Relaxed surfaces of ZrSe2 (Fd-3m)

Miller indices refer to the conventional cell with roughly a = 10.7 Å. A slab's termination, or an adsorbate's site, needn't be the most stable one. Unless it was free, the lattice is the bulk crystal's, which may come from another functional.

A (100) slab (16 Se and 8 Zr atoms), relaxed in r2SCAN:
24
Lattice="7.6757 0 0 0 7.6757 0 0 0 23.1698" pbc="T T F"
Se 5.757 1.815 7.318
Se 5.757 5.861 7.318
Se 1.919 1.81 7.526
Se 1.919 5.865 7.526
Zr 3.984 0 7.776
Zr 7.53 0 7.776
Zr 1.919 1.98 10.182
Se 0.003 3.838 10.249
Se 3.835 3.838 10.249
Zr 1.919 5.695 10.182
Se 0.026 0 10.34
Se 3.812 0 10.34
Se 5.757 1.944 12.83
Se 5.757 5.731 12.83
Se 1.919 1.922 12.921
Se 1.919 5.754 12.921
Zr 0.061 3.838 12.987
Zr 3.777 3.838 12.987
Zr 5.757 1.773 15.394
Zr 5.757 5.903 15.394
Se 3.946 3.838 15.644
Se 7.567 3.838 15.644
Se 3.942 0 15.852
Se 7.572 0 15.852

A (110) slab (24 Se and 12 Zr atoms), relaxed in r2SCAN:
36
Lattice="7.6757 0 0 0 10.8551 0 0 0 26.5135" pbc="T T F"
Se 7.407 2.965 7.348
Se 0.269 7.89 7.348
Zr 0 5.428 8.054
Se 5.785 0.08 9.371
Se 1.891 10.775 9.371
Zr 6.02 2.775 9.519
Se 5.655 5.344 9.547
Se 2.021 5.511 9.547
Zr 1.656 8.08 9.519
Zr 3.838 0 11.208
Se 3.89 2.707 11.261
Se 3.785 8.148 11.261
Zr 0 0 11.353
Se 0.062 2.701 11.432
Se 7.614 8.154 11.432
Se 5.73 0.013 13.182
Se 1.946 10.842 13.182
Zr 5.635 2.714 13.257
Se 1.946 5.44 13.332
Se 5.73 5.415 13.332
Zr 2.04 8.141 13.257
Se 0.062 2.727 15.081
Se 7.614 8.128 15.081
Zr 0 5.428 15.161
Se 3.89 2.72 15.253
Zr 3.838 5.428 15.305
Se 3.785 8.135 15.253
Se 5.655 0.084 16.967
Zr 6.02 2.652 16.995
Zr 1.656 8.203 16.995
Se 2.021 10.771 16.967
Se 5.785 5.348 17.143
Se 1.891 5.507 17.143
Zr 0 0 18.46
Se 7.407 2.462 19.165
Se 0.269 8.393 19.165

A (111) slab (32 Se and 16 Zr atoms), relaxed in r2SCAN:
48
Lattice="7.6757 0 0 0 13.2947 0 0 0 27.5343" pbc="T T F"
Zr 1.919 5.506 7.995
Se 1.919 9.913 9.024
Se 0.028 0.029 9.074
Se 3.81 0.029 9.074
Se 1.919 3.294 9.087
Se 5.757 3.401 9.124
Se 0.014 6.619 9.055
Se 3.824 6.619 9.055
Se 5.757 9.889 9.144
Zr 5.757 0.977 10.428
Zr 3.909 11.145 10.429
Zr 7.605 11.145 10.429
Zr 3.907 4.33 10.839
Zr 7.607 4.33 10.839
Zr 1.919 7.921 10.768
Se 1.919 12.212 12.137
Se 5.757 12.19 12.091
Se 3.845 2.183 12.216
Se 7.668 2.183 12.216
Se 5.757 5.532 12.219
Se 1.919 5.56 12.164
Se 0.028 8.9 12.197
Se 3.81 8.9 12.197
Zr 1.919 10.17 13.64
Zr 5.757 3.125 13.894
Se 3.866 4.394 15.337
Se 7.648 4.394 15.337
Se 1.919 7.763 15.316
Se 0.008 11.112 15.319
Se 3.83 11.112 15.319
Se 1.919 1.105 15.443
Se 5.757 1.082 15.398
Se 5.757 7.735 15.37
Zr 0.069 8.965 16.695
Zr 3.769 8.965 16.695
Zr 5.757 5.373 16.767
Zr 0.071 2.149 17.105
Zr 3.767 2.149 17.105
Zr 1.919 12.317 17.107
Se 1.919 3.406 18.39
Se 1.919 9.894 18.41
Se 5.757 10.001 18.447
Se 5.757 3.382 18.51
Se 3.852 6.676 18.479
Se 7.662 6.676 18.479
Se 3.866 13.266 18.461
Se 7.648 13.266 18.461
Zr 5.757 7.789 19.54

A (311) slab (64 Se and 32 Zr atoms), relaxed in r2SCAN:
96
Lattice="13.2947 0 0 4.4316 14.6978 0 0 0 28.0917" pbc="T T F"
Se 10.05 5.77 7.165
Se 2.947 1.121 7.402
Se 9.856 8.1 7.483
Zr 5.468 0.337 8.105
Se 7.583 1.635 8.236
Se 3.418 8.967 8.171
Se 10.977 12.795 8.249
Se 2.318 5.201 8.345
Se 4.544 12.754 8.306
Zr 11.07 6.773 9.296
Zr 5.29 10.278 9.35
Zr 3.413 3.049 9.417
Zr 4.301 6.859 9.374
Zr 6.64 13.955 9.384
Zr 12.996 14.123 9.389
Se 6.551 8.063 9.745
Se 14.272 11.821 9.841
Se 10.879 0.689 9.852
Se 12.134 4.356 9.923
Se 13.302 7.988 9.905
Se 7.649 11.668 9.936
Se 5.51 4.418 9.963
Se 4.415 0.65 10.43
Zr 14.299 5.655 10.74
Zr 16.446 13.117 10.674
Se 2.194 3.341 11.638
Se 8.849 3.367 11.612
Se 9.932 7.027 11.622
Se 11.084 10.653 11.574
Se 4.29 10.775 11.644
Se 5.457 14.38 11.59
Se 3.223 7.006 11.688
Se 12.112 14.392 11.754
Zr 9.953 1.064 12.43
Zr 11.043 4.688 12.379
Zr 12.186 8.362 12.433
Zr 13.256 11.993 12.411
Zr 4.454 4.701 12.525
Zr 6.607 11.986 12.512
Se 15.49 13.386 13.127
Se 12.183 2.346 13.188
Se 6.642 6.019 13.241
Se 13.281 5.997 13.172
Se 7.708 9.7 13.21
Se 14.393 9.693 13.169
Se 8.813 13.308 13.233
Se 5.558 2.391 13.27
Zr 9.953 10.993 14.011
Zr 7.774 3.705 14.081
Se 12.168 12.306 14.822
Se 8.913 1.39 14.858
Se 3.334 5.005 14.922
Se 10.018 4.998 14.882
Se 4.445 8.701 14.92
Se 11.084 8.679 14.85
Se 5.543 12.352 14.904
Se 2.236 1.312 14.964
Zr 11.119 2.712 15.58
Zr 13.272 9.997 15.567
Zr 4.471 2.704 15.68
Zr 5.54 6.336 15.659
Zr 6.683 10.01 15.713
Zr 7.773 13.634 15.662
Se 5.614 0.306 16.338
Se 13.436 3.922 16.448
Se 14.503 7.692 16.404
Se 12.27 0.318 16.502
Se 6.642 4.045 16.518
Se 7.795 7.671 16.47
Se 8.877 11.331 16.479
Se 15.533 11.356 16.453
Zr 1.28 1.581 17.418
Zr 3.427 9.043 17.351
Se 13.311 14.048 17.661
Se 12.216 10.28 18.128
Se 10.078 3.03 18.156
Se 4.424 6.709 18.187
Se 5.593 10.342 18.168
Se 6.847 14.009 18.239
Se 3.454 2.877 18.25
Se 11.176 6.635 18.346
Zr 4.73 0.575 18.703
Zr 11.087 0.743 18.707
Zr 12.436 4.419 18.742
Zr 13.425 7.838 18.717
Zr 14.313 11.649 18.675
Zr 6.656 7.924 18.796
Se 15.408 9.497 19.747
Se 6.749 1.902 19.843
Se 13.182 1.943 19.785
Se 14.309 5.731 19.92
Se 10.143 13.063 19.856
Zr 12.258 14.361 19.987
Se 7.87 6.598 20.609
Se 14.78 13.577 20.689
Se 7.676 8.928 20.927

A (311) slab (64 Se and 32 Zr atoms), relaxed in r2SCAN:
96
Lattice="13.2947 0 0 4.4316 14.6978 0 0 0 28.0917" pbc="T T F"
Se 9.981 5.735 7.204
Se 2.956 1.119 7.401
Se 9.869 8.079 7.468
Zr 5.477 0.337 8.107
Se 7.595 1.633 8.234
Se 3.427 8.966 8.169
Se 10.985 12.794 8.245
Se 2.322 5.202 8.345
Se 4.552 12.753 8.305
Zr 11.07 6.755 9.293
Zr 5.301 10.276 9.347
Zr 3.415 3.05 9.414
Zr 4.309 6.859 9.371
Zr 6.649 13.955 9.384
Zr 13.003 14.122 9.384
Se 6.559 8.059 9.744
Se 14.277 11.817 9.839
Se 10.886 0.69 9.855
Se 12.141 4.347 9.928
Se 13.3 7.985 9.902
Se 7.656 11.667 9.939
Se 5.515 4.413 9.968
Se 4.422 0.65 10.431
Zr 14.309 5.654 10.743
Zr 16.458 13.115 10.668
Se 2.2 3.339 11.636
Se 8.85 3.365 11.617
Se 9.936 7.023 11.617
Se 11.084 10.652 11.573
Se 4.294 10.772 11.64
Se 5.461 14.381 11.587
Se 3.229 7.009 11.684
Se 12.121 14.388 11.749
Zr 9.964 1.064 12.429
Zr 11.053 4.686 12.38
Zr 12.19 8.358 12.423
Zr 13.264 11.985 12.405
Zr 4.459 4.705 12.523
Zr 6.608 11.982 12.508
Se 15.496 13.379 13.123
Se 12.189 2.342 13.194
Se 6.643 6.027 13.249
Se 13.287 5.997 13.173
Se 7.705 9.694 13.212
Se 14.397 9.687 13.178
Se 8.812 13.307 13.24
Se 5.558 2.393 13.282
Zr 9.949 10.985 14.01
Zr 7.777 3.712 14.081
Se 11.084 8.67 14.843
Se 12.168 12.304 14.81
Se 8.914 1.39 14.852
Se 3.329 5.01 14.914
Se 10.022 5.004 14.88
Se 4.439 8.701 14.919
Se 5.537 12.355 14.898
Se 2.231 1.319 14.969
Zr 11.118 2.716 15.584
Zr 13.267 9.993 15.569
Zr 4.462 2.713 15.687
Zr 5.536 6.34 15.669
Zr 6.673 10.011 15.712
Zr 7.762 13.634 15.663
Se 5.605 0.31 16.342
Se 14.497 7.689 16.408
Se 12.265 0.317 16.504
Se 13.432 3.926 16.452
Se 6.642 4.046 16.519
Se 7.79 7.675 16.475
Se 8.876 11.332 16.474
Se 15.527 11.359 16.455
Zr 3.418 9.044 17.349
Zr 1.268 1.583 17.424
Se 13.304 14.047 17.661
Se 12.211 10.285 18.124
Se 10.07 3.031 18.153
Se 4.427 6.712 18.19
Se 5.585 10.351 18.164
Se 6.84 14.008 18.237
Se 3.449 2.881 18.252
Se 11.167 6.639 18.347
Zr 4.723 0.576 18.707
Zr 11.077 0.742 18.708
Zr 12.425 4.422 18.745
Zr 13.418 7.838 18.72
Zr 14.311 11.648 18.678
Zr 6.656 7.943 18.799
Se 15.404 9.496 19.747
Se 6.741 1.904 19.847
Se 13.174 1.945 19.787
Se 14.3 5.732 19.923
Se 10.132 13.065 19.858
Zr 12.25 14.361 19.985
Se 7.857 6.619 20.623
Se 14.77 13.579 20.691
Se 7.745 8.962 20.887
